Relaxed crystal structures

Hf3SnO7 (Pca21), relaxed in r2SCAN:
{"group": "Pca2_1", "cell": {"a": 5.255, "b": 20.181, "c": 5.108}, "sites": [["Hf", "4a", 0.5327, 0.0663, 0], ["Hf", "4a", 0.0325, 0.182, 0], ["Hf", "4a", 0.5295, 0.3145, 0.0019], ["Sn", "4a", 0.0223, 0.4314, -0.0053], ["O", "4a", 0.634, 0.0171, 0.3582], ["O", "4a", 0.2311, 0.1146, 0.7492], ["O", "4a", 0.7312, 0.1338, 0.7496], ["O", "4a", 0.1339, 0.2311, 0.3586], ["O", "4a", 0.633, 0.2658, 0.3602], ["O", "4a", 0.2418, 0.364, 0.7477], ["O", "4a", 0.7294, 0.3815, 0.7508]]}

PbHf2O5 (P21/c), relaxed in r2SCAN:
{"group": "P2_1/c", "cell": {"a": 15.833, "b": 5.22, "c": 5.373, "beta": 96.02}, "sites": [["Hf", "4e", 0.0713, 0.9583, 0.7779], ["Hf", "4e", 0.2469, 0.0397, 0.1626], ["Pb", "4e", 0.3986, 0.9642, 0.7166], ["O", "4e", 0.9836, 0.7573, 0.4777], ["O", "4e", 0.1379, 0.674, 0.6242], ["O", "4e", 0.1802, 0.3254, 0.3197], ["O", "4e", 0.3026, 0.7565, 0.4246], ["O", "4e", 0.3349, 0.25, 0.4567]]}

Hf2SnO5 (P21/c), relaxed in r2SCAN:
{"group": "P2_1/c", "cell": {"a": 16.164, "b": 5.215, "c": 5.322, "beta": 97.47}, "sites": [["Hf", "4e", 0.0865, 0.0408, 0.2001], ["Hf", "4e", 0.2264, 0.9599, 0.7715], ["Sn", "4e", 0.3982, 0.0328, 0.1763], ["O", "4e", 0.0225, 0.3346, 0.342], ["O", "4e", 0.1391, 0.7567, 0.4621], ["O", "4e", 0.1736, 0.2396, 0.5064], ["O", "4e", 0.286, 0.6591, 0.6355], ["O", "4e", 0.3419, 0.3518, 0.315]]}

Hf2SnO5 (Pca21), relaxed in r2SCAN:
{"group": "Pca2_1", "cell": {"a": 5.19, "b": 15.248, "c": 5.313}, "sites": [["Hf", "4a", 0.9602, 0.0743, 0.756], ["Hf", "4a", 0.0381, 0.257, 0.0769], ["Sn", "4a", 0.9708, 0.4083, 0.5838], ["O", "4a", 0.7477, 0.9827, 0.5011], ["O", "4a", 0.6744, 0.1442, 0.5758], ["O", "4a", 0.3281, 0.1876, 0.2516], ["O", "4a", 0.7517, 0.3172, 0.3209], ["O", "4a", 0.2451, 0.3469, 0.3431]]}
